Relaxed surfaces of TaWB (Cmcm)

Miller indices refer to the conventional cell with roughly a = 3.3 Å, b = 15.0 Å, c = 3.2 Å. A slab's termination, or an adsorbate's site, needn't be the most stable one. Unless it was free, the lattice is the bulk crystal's, which may come from another functional.

A (111) slab (8 B, 8 Ta and 8 W atoms), relaxed in RPBE:
24
Lattice="4.5824 0 0 -1.1764 7.6032 0 0 0 22.6661" pbc="T T F"
B 4.124 0.157 7.534
Ta 1.814 0.822 7.704
W 4.134 2.538 7.872
B 1.892 6.414 8.047
W 1.856 3.998 8.073
Ta -0.434 5.761 8.314
B 0.657 7.368 9.795
Ta 4.145 0.49 9.891
W 1.861 2.188 10.082
W -0.418 3.679 10.284
Ta 1.875 5.392 10.515
B -0.417 6.147 10.654
B 3.016 6.99 12.012
Ta 1.9 0.142 12.151
W 4.194 1.854 12.382
W 1.915 3.346 12.584
Ta -0.37 5.043 12.775
B 1.942 5.769 12.871
Ta 3.033 7.376 14.352
W 1.919 1.536 14.593
B 0.707 6.723 14.619
W -0.358 2.996 14.794
Ta 1.962 4.711 14.962
B -0.348 5.377 15.132

A (111) slab with H added as an adsorbate (16 B, 1 H, 16 Ta and 16 W atoms), relaxed in RPBE with the first 24 atoms held:
49
Lattice="3.406 7.6032 0 -9.1649 0 0 0 0 22.6661" pbc="T T F"
B -5.041 0.157 6.284
B -0.459 0.157 6.284
Ta -7.351 0.822 6.454
Ta -2.769 0.822 6.454
W -5.031 2.538 6.622
W -0.449 2.538 6.622
W -7.309 3.998 6.823
W -2.726 3.998 6.823
B -2.69 6.414 6.797
B 1.892 6.414 6.797
Ta -5.016 5.761 7.064
Ta -0.434 5.761 7.064
B -3.926 7.368 8.545
B 0.657 7.368 8.545
Ta -5.02 0.49 8.641
Ta -0.437 0.49 8.641
W -7.304 2.188 8.832
W -2.722 2.188 8.832
W -5.001 3.679 9.034
W -0.418 3.679 9.034
Ta -2.707 5.392 9.265
Ta 1.875 5.392 9.265
B -5 6.147 9.404
B -0.417 6.147 9.404
B -1.561 6.991 10.771
B 3.018 6.984 10.758
Ta -7.264 0.14 10.894
Ta -2.679 0.139 10.898
W -4.964 1.856 11.136
W -0.385 1.852 11.131
W -7.251 3.339 11.337
W -2.663 3.349 11.34
Ta -4.948 5.038 11.522
Ta -0.37 5.042 11.524
B -2.644 5.783 11.64
B 1.941 5.764 11.626
Ta -1.538 7.389 13.114
Ta 3.049 7.372 13.093
W -7.248 1.535 13.342
W -2.615 1.545 13.336
B -3.852 6.679 13.293
B 0.729 6.717 13.335
W -4.93 2.991 13.57
W -0.343 2.997 13.552
Ta -2.606 4.698 13.724
Ta 1.958 4.7 13.72
B -4.916 5.35 13.872
B -0.338 5.391 13.88
H -5.648 1.354 14.435
